Relaxed structures from a DFT study of F at the coincidence interface of W(110) with N-terminated TiN(111)

They can include metastable forms and reference structures, such as a clean host or a free molecule. Learned potentials proposed many of the starting structures, and made any amorphous part.

A periodic cell (FN52Ti39W82), relaxed in r2SCAN with the first 40 atoms held:
174
Lattice="7.3182 2.5874 0 -1.8296 12.9369 0 -1.0014 -1.0254 21.429" pbc="T T T"
Ti -0.593 3.529 17.448
Ti 3.816 6.136 17.428
Ti 0.893 6.17 17.417
Ti -0.59 8.698 17.435
Ti 2.336 8.727 17.384
Ti 5.276 8.752 17.398
Ti 2.371 3.548 17.477
Ti -2.149 11.239 17.524
Ti 0.824 11.266 17.496
Ti 3.778 11.281 17.465
Ti 1.041 0.898 17.59
Ti 4.048 0.95 17.672
Ti 5.377 3.429 17.729
N -2.055 7.803 18.638
N 2.313 10.326 18.609
N -0.628 10.275 18.653
N -0.226 -0.154 18.838
N -0.554 5.393 18.803
N 2.304 5.409 18.821
N 0.978 7.902 18.764
N 3.89 7.937 18.781
N 0.805 12.801 18.813
N 3.753 12.804 18.762
N 0.683 2.84 18.884
N 5.158 5.411 18.857
N 3.524 2.846 18.96
W -0.683 11.683 20.139
W 3.881 14.3 20.14
W -0.757 3.786 20.211
W 2.034 3.805 20.235
W -1.883 6.326 20.169
W 0.926 6.328 20.184
W 3.754 6.349 20.193
W 2.668 8.919 20.185
W 1.971 11.597 20.199
W 0.138 1.274 20.303
W 2.918 1.257 20.311
W -0.006 8.993 20.294
W 4.622 11.542 20.296
W 4.753 3.864 20.356
W 1.08 6.16 1.046
W 0.162 8.723 1.028
W 2.9 8.724 1.036
W 5.641 8.739 1.036
W 1.997 11.343 1.001
W 4.733 11.322 1.005
W -0.75 11.366 1.002
W 3.853 13.946 1.042
W 0.225 1.002 1.094
W 2.048 3.595 1.089
W 4.798 3.588 1.112
W 3.838 6.171 1.065
W 6.611 6.189 1.105
W 1.122 13.933 1.076
W 1.134 2.288 3.319
W 3.88 2.283 3.314
W 6.626 2.281 3.304
W 0.193 4.88 3.31
W 2.941 4.88 3.315
W 5.701 4.88 3.319
W -0.74 7.459 3.291
W 2.009 7.46 3.305
W 4.756 7.464 3.308
W 1.102 10.043 3.282
W 3.834 10.04 3.293
W 0.221 12.625 3.297
W 2.96 12.624 3.293
W 5.69 12.626 3.282
W 0.235 0.994 5.531
W 2.981 0.987 5.537
W -0.688 3.58 5.535
W 2.06 3.583 5.537
W 4.806 3.582 5.536
W 3.879 6.16 5.54
W 0.216 8.742 5.548
W 5.699 8.743 5.533
W -0.691 11.334 5.517
W 4.789 11.329 5.548
W 3.892 13.916 5.53
W 1.126 6.161 5.554
W 2.956 8.735 5.551
W 2.05 11.324 5.552
W 1.217 2.305 7.776
W 3.968 2.308 7.768
W 6.71 2.317 7.761
W 0.249 4.848 7.802
W 3.014 4.863 7.805
W 5.784 4.861 7.794
W -0.714 7.425 7.802
W 2.081 7.375 7.829
W 4.83 7.404 7.779
W -1.59 10.049 7.784
W 1.084 10.024 7.763
W 3.903 10.013 7.817
W 3.011 12.647 7.813
W 0.285 12.672 7.772
F 2.353 9 9.124
W 0.907 0.881 10.098
W 2.379 3.442 10.062
W -0.498 3.466 10.055
W 5.293 3.461 10.083
W 1.029 6.081 10.05
W 3.937 6.085 10.059
W 5.4 8.649 10.069
W -0.546 8.681 10.146
W 0.677 11.315 10.137
W 4.99 13.834 10.127
W 2.018 13.862 10.117
W 3.82 11.346 10.16
N -0.486 5.209 11.347
N 2.445 5.198 11.347
N 0.896 7.817 11.299
N 3.901 7.826 11.308
N 5.272 10.446 11.312
N 2.258 10.551 11.307
N -0.518 0.073 11.416
N 0.949 2.619 11.395
N 3.86 2.651 11.414
N 5.362 5.189 11.381
N -0.775 10.51 11.372
N 0.601 13.055 11.427
N 3.536 13.118 11.428
Ti 3.722 9.559 12.43
Ti -0.617 6.984 12.55
Ti 2.367 7.047 12.451
Ti 0.836 9.571 12.468
Ti 5.327 6.945 12.576
Ti 2.185 12.188 12.632
Ti 5.146 12.19 12.615
Ti -0.471 1.782 12.705
Ti 2.47 1.788 12.722
Ti 5.417 1.812 12.712
Ti 0.937 4.364 12.652
Ti 3.886 4.371 12.685
Ti -0.772 12.174 12.689
N -0.631 8.703 13.742
N 2.32 8.705 13.717
N -0.514 3.507 13.849
N 0.903 6.115 13.754
N 3.846 6.106 13.786
N 5.253 8.686 13.754
N 0.753 11.29 13.803
N 3.713 11.287 13.768
N 1.007 0.932 13.894
N 2.429 3.522 13.865
N 5.37 3.519 13.884
N -2.22 11.292 13.853
N 2.14 13.892 13.892
Ti 0.87 7.819 15.001
Ti 3.829 7.812 15.014
Ti -0.686 10.398 15.032
Ti 2.276 10.404 14.992
Ti 5.226 10.407 14.999
Ti -0.444 0.066 15.145
Ti 0.969 2.65 15.1
Ti -0.558 5.229 15.058
Ti 5.338 5.228 15.093
Ti 2.376 5.259 15.053
Ti 0.691 13.024 15.118
Ti 3.646 13.004 15.081
Ti 3.92 2.651 15.166
N -0.589 6.984 16.202
N 2.355 6.986 16.223
N -2.123 9.542 16.245
N 0.833 9.557 16.212
N 3.777 9.564 16.197
N 0.908 4.397 16.296
N 5.284 6.982 16.255
N -0.726 12.127 16.329
N 2.233 12.145 16.301
N -0.493 1.759 16.407
N 2.482 1.773 16.405
N 5.444 1.777 16.393
N 3.891 4.374 16.366

A periodic cell (FN52Ti39W82), relaxed in r2SCAN with the first 40 atoms held:
174
Lattice="7.3182 2.5874 0 -1.8296 12.9369 0 -1.0014 -1.0254 21.429" pbc="T T T"
Ti -0.593 3.529 17.448
Ti 3.816 6.136 17.428
Ti 0.893 6.17 17.417
Ti -0.59 8.698 17.435
Ti 2.336 8.727 17.384
Ti 5.276 8.752 17.398
Ti 2.371 3.548 17.477
Ti -2.149 11.239 17.524
Ti 0.824 11.266 17.496
Ti 3.778 11.281 17.465
Ti 1.041 0.898 17.59
Ti 4.048 0.95 17.672
Ti 5.377 3.429 17.729
N -2.055 7.803 18.638
N 2.313 10.326 18.609
N -0.628 10.275 18.653
N -0.226 -0.154 18.838
N -0.554 5.393 18.803
N 2.304 5.409 18.821
N 0.978 7.902 18.764
N 3.89 7.937 18.781
N 0.805 12.801 18.813
N 3.753 12.804 18.762
N 0.683 2.84 18.884
N 5.158 5.411 18.857
N 3.524 2.846 18.96
W -0.683 11.683 20.139
W 3.881 14.3 20.14
W -0.757 3.786 20.211
W 2.034 3.805 20.235
W -1.883 6.326 20.169
W 0.926 6.328 20.184
W 3.754 6.349 20.193
W 2.668 8.919 20.185
W 1.971 11.597 20.199
W 0.138 1.274 20.303
W 2.918 1.257 20.311
W -0.006 8.993 20.294
W 4.622 11.542 20.296
W 4.753 3.864 20.356
W 1.092 6.156 1.049
W 0.171 8.721 1.027
W 2.909 8.72 1.034
W 5.654 8.734 1.037
W 2.007 11.34 1
W 4.745 11.321 1.004
W -0.738 11.366 0.997
W 3.863 13.947 1.038
W 0.236 1.002 1.094
W 2.058 3.594 1.09
W 4.811 3.587 1.111
W 3.85 6.169 1.067
W 6.622 6.188 1.104
W 1.132 13.932 1.076
W 1.151 2.29 3.321
W 3.901 2.284 3.312
W 6.649 2.279 3.298
W 0.214 4.879 3.319
W 2.965 4.878 3.316
W 5.72 4.88 3.32
W -0.723 7.453 3.292
W 2.026 7.451 3.303
W 4.778 7.462 3.308
W 1.12 10.039 3.277
W 3.857 10.036 3.285
W 0.241 12.623 3.291
W 2.977 12.623 3.287
W 5.709 12.623 3.28
W 0.267 0.992 5.531
W 3.006 0.985 5.531
W 2.094 3.576 5.535
W 4.84 3.578 5.525
W 3.91 6.161 5.544
W 0.239 8.729 5.549
W 2.979 8.735 5.53
W -0.659 11.33 5.521
W 2.078 11.326 5.525
W 4.814 11.33 5.528
W 3.921 13.916 5.523
W -0.661 3.58 5.557
W 1.156 6.15 5.563
W 5.729 8.741 5.554
W 1.263 2.297 7.784
W 4.014 2.292 7.764
W 6.748 2.321 7.751
W 0.33 4.794 7.845
W 3.091 4.826 7.786
W 5.83 4.868 7.798
W -0.731 7.44 7.793
W 2.118 7.401 7.825
W 4.832 7.433 7.824
W -1.56 10.042 7.788
W 1.149 10.006 7.771
W 3.875 10.006 7.757
W 0.329 12.661 7.766
W 3.054 12.661 7.777
F 0.684 6.431 9.127
W 0.887 0.863 10.084
W -0.535 3.459 10.073
W 2.392 3.473 10.064
W 5.28 3.452 10.065
W 3.894 6.043 10.055
W 5.33 8.7 10.135
W 2.463 8.768 10.079
W 0.69 11.284 10.129
W 3.699 11.26 10.111
W 2.02 13.839 10.111
W 4.974 13.868 10.111
W -0.587 8.794 10.191
N -0.564 5.205 11.317
N 2.437 5.205 11.349
N 3.843 7.836 11.315
N 0.906 7.936 11.308
N 5.209 10.51 11.336
N -0.536 0.077 11.409
N 0.938 2.605 11.372
N 3.865 2.622 11.408
N 5.334 5.174 11.385
N -0.807 10.523 11.382
N 2.212 10.533 11.381
N 0.585 13.044 11.413
N 3.557 13.056 11.401
Ti 2.278 6.989 12.442
Ti 0.903 4.436 12.476
Ti -0.587 6.962 12.456
Ti 3.861 4.367 12.634
Ti 5.263 6.953 12.571
Ti 0.771 9.628 12.574
Ti 3.744 9.618 12.589
Ti 5.133 12.193 12.648
Ti -0.492 1.79 12.706
Ti 2.445 1.799 12.718
Ti 5.398 1.817 12.702
Ti -0.794 12.178 12.687
Ti 2.175 12.2 12.68
N 0.884 6.11 13.73
N 2.306 8.699 13.747
N 5.261 8.698 13.736
N -0.543 3.524 13.805
N 2.401 3.53 13.832
N 3.816 6.086 13.794
N -0.646 8.704 13.755
N 0.735 11.324 13.845
N 3.698 11.304 13.807
N 0.994 0.939 13.887
N 3.954 0.964 13.883
N 5.368 3.516 13.888
N -2.232 11.303 13.863
Ti -0.57 5.225 15.032
Ti 2.365 5.244 15.044
Ti 0.862 7.831 15.003
Ti 3.808 7.8 15.018
Ti 2.264 10.408 15.014
Ti 5.228 10.417 15.008
Ti -0.449 0.076 15.148
Ti 0.956 2.664 15.088
Ti 5.317 5.218 15.101
Ti -0.699 10.427 15.06
Ti 0.681 13.032 15.115
Ti 3.636 13.002 15.078
Ti 3.924 2.646 15.16
N -0.592 6.978 16.204
N 2.344 6.977 16.22
N 5.282 6.979 16.247
N 0.825 9.559 16.218
N 3.776 9.562 16.2
N 0.897 4.399 16.289
N -2.127 9.545 16.253
N -0.731 12.139 16.338
N 2.227 12.157 16.31
N -0.5 1.766 16.403
N 2.475 1.783 16.401
N 5.446 1.776 16.393
N 3.878 4.368 16.359

A periodic cell (FN52Ti39W83), relaxed in r2SCAN with the first 40 atoms held:
175
Lattice="7.3182 2.5874 0 -1.8296 12.9369 0 -1.0014 -1.0254 21.429" pbc="T T T"
Ti -0.593 3.529 17.448
Ti 3.816 6.136 17.428
Ti 0.893 6.17 17.417
Ti -0.59 8.698 17.435
Ti 2.336 8.727 17.384
Ti 5.276 8.752 17.398
Ti 2.371 3.548 17.477
Ti -2.149 11.239 17.524
Ti 0.824 11.266 17.496
Ti 3.778 11.281 17.465
Ti 1.041 0.898 17.59
Ti 4.048 0.95 17.672
Ti 5.377 3.429 17.729
N -2.055 7.803 18.638
N 2.313 10.326 18.609
N -0.628 10.275 18.653
N -0.226 -0.154 18.838
N -0.554 5.393 18.803
N 2.304 5.409 18.821
N 0.978 7.902 18.764
N 3.89 7.937 18.781
N 0.805 12.801 18.813
N 3.753 12.804 18.762
N 0.683 2.84 18.884
N 5.158 5.411 18.857
N 3.524 2.846 18.96
W -0.683 11.683 20.139
W 3.881 14.3 20.14
W -0.757 3.786 20.211
W 2.034 3.805 20.235
W -1.883 6.326 20.169
W 0.926 6.328 20.184
W 3.754 6.349 20.193
W 2.668 8.919 20.185
W 1.971 11.597 20.199
W 0.138 1.274 20.303
W 2.918 1.257 20.311
W -0.006 8.993 20.294
W 4.622 11.542 20.296
W 4.753 3.864 20.356
W 1.051 6.16 1.037
W 0.134 8.727 1.01
W 2.871 8.725 1.021
W 5.613 8.737 1.02
W 4.706 11.326 0.987
W -0.778 11.376 0.986
W 1.967 11.351 0.983
W 3.822 13.957 1.03
W 0.191 1.011 1.088
W 2.918 1.006 1.07
W 2.016 3.6 1.082
W 4.767 3.595 1.105
W 3.808 6.172 1.054
W 6.58 6.191 1.097
W 1.043 10.054 3.249
W 5.633 12.636 3.24
W 1.072 2.3 3.312
W 3.818 2.296 3.3
W 6.571 2.293 3.288
W 0.139 4.883 3.297
W 2.89 4.884 3.305
W 5.64 4.888 3.311
W -0.797 7.458 3.263
W 1.956 7.457 3.275
W 4.702 7.463 3.29
W 3.775 10.039 3.252
W 0.166 12.641 3.272
W 2.904 12.634 3.267
W 0.147 1.007 5.524
W 2.89 0.995 5.512
W -0.774 3.593 5.532
W 1.978 3.593 5.526
W 4.724 3.589 5.524
W 1.051 6.171 5.518
W 3.795 6.178 5.529
W 0.147 8.737 5.476
W 2.872 8.748 5.503
W 5.616 8.746 5.5
W 1.969 11.338 5.495
W 4.712 11.334 5.472
W -0.767 11.351 5.482
W 3.795 13.939 5.484
W -1.696 10.025 7.53
W 3.848 2.321 7.743
W -0.791 7.405 7.719
W 1.017 10.023 7.735
W 3.761 10.029 7.74
W 2.834 12.61 7.733
W 1.114 2.314 7.77
W 6.575 2.329 7.773
W 0.154 4.855 7.777
W 2.92 4.881 7.777
W 5.678 4.898 7.779
W 1.936 7.442 7.8
W 4.687 7.456 7.792
W 0.16 12.653 7.774
F 5.337 12.21 9.542
W 1.048 6.02 10.02
W 3.929 6.07 10.042
W 5.514 8.762 9.992
W 1.019 0.927 10.143
W -0.501 3.474 10.065
W 2.425 3.461 10.069
W 5.268 3.511 10.08
W -0.194 8.617 10.058
W 2.567 8.723 10.095
W 0.771 11.287 10.104
W 2.188 13.8 10.098
W 3.645 11.141 10.196
W -2.144 11.582 10.18
N -0.46 5.232 11.333
N 1.05 7.768 11.348
N 3.973 7.813 11.321
N 5.355 10.46 11.269
N -0.504 0.197 11.439
N 0.973 2.648 11.412
N 3.894 2.633 11.404
N 2.463 5.2 11.369
N 5.363 5.214 11.383
N -0.639 10.434 11.354
N 2.227 10.44 11.424
N 0.716 13.066 11.408
N 3.704 13.079 11.358
Ti 5.361 6.944 12.623
Ti -0.569 6.974 12.596
Ti 2.404 6.963 12.613
Ti 0.86 9.604 12.635
Ti 3.828 9.569 12.571
Ti 5.199 12.173 12.572
Ti -0.445 1.776 12.726
Ti 2.503 1.807 12.712
Ti 5.453 1.794 12.701
Ti 0.975 4.362 12.659
Ti 3.924 4.359 12.686
Ti -0.721 12.17 12.652
Ti 2.242 12.207 12.669
N -0.498 3.508 13.845
N 0.931 6.101 13.796
N 3.88 6.092 13.819
N -0.602 8.703 13.769
N 2.362 8.69 13.781
N 5.302 8.688 13.777
N -2.176 11.297 13.841
N 0.785 11.307 13.83
N 3.758 11.296 13.784
N 1.041 0.93 13.889
N 2.458 3.517 13.874
N 5.398 3.511 13.891
N 2.171 13.888 13.88
Ti 0.895 7.82 15.03
Ti 3.845 7.819 15.037
Ti -0.672 10.407 15.039
Ti 2.308 10.398 15.011
Ti 5.258 10.427 15.006
Ti 0.981 2.659 15.102
Ti -0.536 5.235 15.056
Ti 2.399 5.241 15.072
Ti 5.347 5.232 15.099
Ti 0.72 13.014 15.112
Ti 3.68 13.002 15.072
Ti -0.42 0.075 15.151
Ti 3.948 2.638 15.161
N -0.58 6.986 16.219
N 2.371 6.982 16.233
N 0.844 9.564 16.221
N 3.798 9.567 16.21
N 0.913 4.398 16.304
N 5.302 6.985 16.266
N -2.11 9.547 16.252
N -0.715 12.13 16.328
N 2.249 12.152 16.302
N -0.486 1.76 16.408
N 2.49 1.771 16.399
N 5.459 1.775 16.389
N 3.902 4.362 16.37

A periodic cell (N52Ti39W83), relaxed in r2SCAN with the first 40 atoms held:
174
Lattice="7.3182 2.5874 0 -1.8296 12.9369 0 -1.0014 -1.0254 21.429" pbc="T T T"
Ti -0.593 3.529 17.448
Ti 3.816 6.136 17.428
Ti 0.893 6.17 17.417
Ti -0.59 8.698 17.435
Ti 2.336 8.727 17.384
Ti 5.276 8.752 17.398
Ti 2.371 3.548 17.477
Ti -2.149 11.239 17.524
Ti 0.824 11.266 17.496
Ti 3.778 11.281 17.465
Ti 1.041 0.898 17.59
Ti 4.048 0.95 17.672
Ti 5.377 3.429 17.729
N -2.055 7.803 18.638
N 2.313 10.326 18.609
N -0.628 10.275 18.653
N -0.226 -0.154 18.838
N -0.554 5.393 18.803
N 2.304 5.409 18.821
N 0.978 7.902 18.764
N 3.89 7.937 18.781
N 0.805 12.801 18.813
N 3.753 12.804 18.762
N 0.683 2.84 18.884
N 5.158 5.411 18.857
N 3.524 2.846 18.96
W -0.683 11.683 20.139
W 3.881 14.3 20.14
W -0.757 3.786 20.211
W 2.034 3.805 20.235
W -1.883 6.326 20.169
W 0.926 6.328 20.184
W 3.754 6.349 20.193
W 2.668 8.919 20.185
W 1.971 11.597 20.199
W 0.138 1.274 20.303
W 2.918 1.257 20.311
W -0.006 8.993 20.294
W 4.622 11.542 20.296
W 4.753 3.864 20.356
W 1.054 6.165 1.042
W 0.137 8.732 1.018
W 2.874 8.73 1.027
W 5.615 8.745 1.028
W 4.71 11.332 0.997
W -0.774 11.377 0.995
W 1.972 11.354 0.992
W 3.828 13.959 1.036
W 0.198 1.014 1.093
W 2.924 1.009 1.075
W 2.021 3.603 1.087
W 4.773 3.599 1.111
W 3.811 6.177 1.06
W 6.583 6.197 1.101
W 1.085 2.305 3.319
W 3.831 2.3 3.311
W 6.58 2.298 3.299
W 0.144 4.892 3.307
W 2.896 4.893 3.312
W 5.651 4.895 3.319
W -0.791 7.469 3.279
W 1.959 7.47 3.288
W 4.709 7.474 3.301
W 1.053 10.058 3.265
W 3.787 10.055 3.272
W 0.174 12.642 3.288
W 2.912 12.641 3.282
W 5.642 12.643 3.267
W 0.171 1.013 5.532
W 2.916 1.005 5.53
W -0.763 3.603 5.54
W 1.991 3.604 5.535
W 4.741 3.603 5.533
W 1.051 6.179 5.534
W 3.802 6.186 5.537
W 0.14 8.753 5.51
W 2.878 8.756 5.512
W 5.62 8.761 5.523
W 4.722 11.346 5.522
W -0.75 11.355 5.508
W 1.987 11.351 5.517
W 3.828 13.942 5.515
W 1.027 10.04 7.729
W -1.682 10.059 7.745
W 1.138 2.325 7.771
W 3.888 2.337 7.759
W 6.632 2.34 7.757
W 0.154 4.872 7.798
W 2.929 4.884 7.795
W 5.698 4.899 7.786
W -0.829 7.444 7.773
W 1.924 7.447 7.788
W 4.693 7.453 7.795
W 3.749 10.033 7.754
W 0.215 12.687 7.773
W 2.93 12.671 7.781
W 1.043 6.083 10.034
W 2.568 8.73 10.03
W 5.48 8.699 10.019
W 0.95 0.866 10.1
W 2.392 3.444 10.067
W 5.312 3.438 10.08
W -0.508 3.453 10.061
W 3.923 6.057 10.051
W -0.404 8.726 10.074
W 0.815 11.243 10.112
W 3.887 11.274 10.114
W 2.089 13.826 10.111
W 5.084 13.83 10.109
N -0.451 5.215 11.333
N 1.022 7.85 11.296
N 3.955 7.831 11.31
N -0.695 10.488 11.349
N 2.339 10.483 11.315
N 5.367 10.454 11.3
N -0.491 0.066 11.402
N 0.958 2.608 11.389
N 3.879 2.63 11.402
N 2.45 5.194 11.357
N 5.359 5.182 11.374
N 0.646 13.028 11.398
N 3.621 13.057 11.381
Ti 0.966 4.345 12.647
Ti 5.351 6.941 12.61
Ti -0.549 6.983 12.565
Ti 2.414 6.967 12.585
Ti 0.839 9.595 12.572
Ti 3.804 9.592 12.563
Ti 2.223 12.176 12.65
Ti 5.19 12.182 12.609
Ti -0.454 1.769 12.692
Ti 2.488 1.781 12.704
Ti 5.443 1.8 12.688
Ti 3.91 4.35 12.673
Ti -0.745 12.168 12.674
N -0.505 3.501 13.835
N 0.928 6.101 13.772
N 3.873 6.089 13.805
N -0.602 8.703 13.759
N 2.354 8.697 13.751
N 5.304 8.693 13.755
N -2.194 11.291 13.845
N 0.779 11.297 13.814
N 3.749 11.294 13.783
N 1.026 0.922 13.882
N 2.449 3.505 13.862
N 5.391 3.501 13.876
N 2.162 13.875 13.869
Ti 0.894 7.824 15.013
Ti 3.843 7.814 15.03
Ti -0.664 10.403 15.033
Ti 2.303 10.401 15
Ti 5.261 10.416 15.007
Ti -0.429 0.062 15.142
Ti 0.975 2.644 15.088
Ti -0.539 5.232 15.055
Ti 2.392 5.244 15.055
Ti 5.34 5.224 15.081
Ti 0.713 13.006 15.104
Ti 3.67 12.989 15.066
Ti 3.937 2.637 15.158
N -0.575 6.983 16.211
N 2.367 6.981 16.228
N -2.111 9.544 16.248
N 0.845 9.56 16.218
N 3.797 9.566 16.203
N 0.913 4.391 16.297
N 5.298 6.979 16.259
N -0.72 12.129 16.327
N 2.243 12.149 16.303
N -0.49 1.757 16.401
N 2.486 1.769 16.397
N 5.453 1.77 16.386
N 3.898 4.362 16.365

A slab (FN52Ti39W83), relaxed in r2SCAN with the first 40 atoms held:
175
Lattice="7.3182 2.5874 0 -1.8296 12.9369 0 0 0 32.82" pbc="T T F"
Ti 2.336 8.727 12.336
Ti 2.371 3.548 12.429
Ti 3.816 6.136 12.381
Ti 6.725 6.116 12.4
Ti 0.893 6.17 12.369
Ti -0.59 8.698 12.387
Ti 5.276 8.752 12.35
Ti 0.824 11.266 12.448
Ti 3.778 11.281 12.417
Ti 1.041 0.898 12.542
Ti 5.169 13.826 12.476
Ti 2.218 13.887 12.624
Ti 5.377 3.429 12.681
N -0.628 10.275 13.605
N 2.313 10.326 13.561
N 5.263 10.39 13.591
N 0.978 7.902 13.716
N 3.89 7.937 13.733
N 3.753 12.804 13.714
N 0.683 2.84 13.836
N -0.554 5.393 13.755
N 2.304 5.409 13.773
N 5.158 5.411 13.809
N 0.805 12.801 13.765
N 5.263 15.37 13.791
N 3.524 2.846 13.912
W 0.926 6.328 15.137
W 3.754 6.349 15.145
W 2.668 8.919 15.137
W 5.435 8.913 15.121
W -0.683 11.683 15.092
W 3.881 14.3 15.092
W 2.034 3.805 15.188
W 6.561 6.373 15.163
W -0.006 8.993 15.246
W 4.622 11.542 15.248
W 1.971 11.597 15.151
W 0.138 1.274 15.255
W 2.918 1.257 15.263
W 4.753 3.864 15.308
N -0.563 5.221 6.521
N 2.398 5.216 6.54
N 0.844 7.827 6.5
N 3.801 7.814 6.505
N -0.707 10.447 6.542
N 2.251 10.438 6.52
N 5.207 10.429 6.507
N 0.989 2.637 6.582
N 3.944 2.649 6.603
N 6.897 2.661 6.6
N 5.351 5.218 6.565
N 0.702 13.025 6.586
N 3.657 13.033 6.566
Ti 0.914 4.365 7.315
Ti -0.636 6.947 7.266
Ti 2.318 6.946 7.271
Ti 5.275 6.948 7.297
Ti 0.775 9.543 7.267
Ti 3.732 9.536 7.257
Ti 2.185 12.141 7.321
Ti 5.138 12.139 7.293
Ti 2.469 1.793 7.38
Ti 3.872 4.37 7.354
Ti 6.828 4.375 7.369
Ti -0.769 12.145 7.356
Ti 3.596 14.732 7.383
N 0.909 6.093 8.808
N 3.864 6.076 8.842
N -0.633 8.715 8.808
N 2.319 8.709 8.795
N 5.27 8.695 8.793
N 3.729 11.312 8.838
N 1.054 0.935 8.933
N 2.449 3.498 8.905
N 5.412 3.506 8.926
N 6.814 6.073 8.876
N 0.778 11.312 8.865
N 2.186 13.878 8.922
N 5.133 13.888 8.896
Ti 0.869 7.805 9.939
Ti 2.282 10.373 9.914
Ti 5.239 10.389 9.924
Ti 0.993 2.659 10.009
Ti -0.559 5.229 9.981
Ti 5.338 5.217 10.014
Ti 2.37 5.251 9.979
Ti 3.829 7.802 9.953
Ti -0.674 10.396 9.954
Ti 0.724 13.013 10.04
Ti 3.672 12.995 9.987
Ti 3.956 2.652 10.116
Ti 6.897 2.656 10.091
N 3.788 9.565 11.149
N 0.909 4.391 11.232
N -0.588 6.981 11.157
N 2.356 6.976 11.168
N 5.285 6.976 11.198
N 0.842 9.561 11.162
N 5.21 12.132 11.197
N 2.487 1.779 11.339
N 3.894 4.371 11.307
N 6.834 4.355 11.341
N -0.705 12.127 11.275
N 2.251 12.147 11.252
N 3.638 14.705 11.335
W 0.054 5.139 17.42
W 2.812 5.148 17.44
W -0.863 7.705 17.399
W 1.874 7.702 17.406
W 4.615 7.718 17.407
W 0.973 10.328 17.373
W 3.71 10.303 17.378
W 2.826 12.929 17.415
W 5.544 12.935 17.376
W 1.018 2.574 17.463
W 3.771 2.569 17.487
W 6.516 2.57 17.472
W 5.583 5.167 17.479
W 0.095 12.915 17.454
W 0.052 9.028 19.644
W 0.082 1.268 19.694
W 2.826 1.265 19.687
W 1.896 3.862 19.684
W 4.647 3.858 19.694
W 0.963 6.443 19.664
W 3.712 6.445 19.672
W 6.464 6.447 19.68
W 2.79 9.027 19.651
W 5.531 9.028 19.656
W -0.831 11.61 19.671
W 1.91 11.611 19.662
W 4.642 11.615 19.652
W 3.746 14.2 19.677
W 0.986 2.562 21.914
W 3.735 2.559 21.915
W 6.473 2.561 21.915
W 0.062 5.156 21.905
W 2.809 5.154 21.907
W 5.555 5.154 21.908
W -0.854 7.738 21.897
W 1.884 7.743 21.893
W 4.633 7.742 21.901
W 0.98 10.321 21.9
W 3.729 10.329 21.909
W 0.068 12.901 21.916
W 2.815 12.909 21.906
W 5.557 12.908 21.91
W 0.975 6.442 24.148
W 2.8 9.023 24.14
W 1.895 11.604 24.137
W 0.084 1.276 24.15
W 2.835 1.267 24.164
W 1.903 3.861 24.156
W 4.65 3.851 24.168
W 3.725 6.439 24.151
W 6.471 6.444 24.155
W 0.03 9.042 24.157
W 5.547 9.029 24.16
W -0.853 11.611 24.177
W 4.632 11.626 24.174
W 3.757 14.187 24.18
W 1.021 2.574 26.307
W 3.728 2.591 26.312
W 6.565 2.654 26.334
W 2.815 5.143 26.317
W 0.05 5.152 26.309
W 5.581 5.155 26.303
W -0.871 7.685 26.277
W 1.856 7.741 26.297
W 4.6 7.717 26.308
W 0.993 10.347 26.26
W 3.667 10.296 26.275
W 2.827 12.817 26.332
W 0.121 12.94 26.265
F 3.44 14.393 27.681
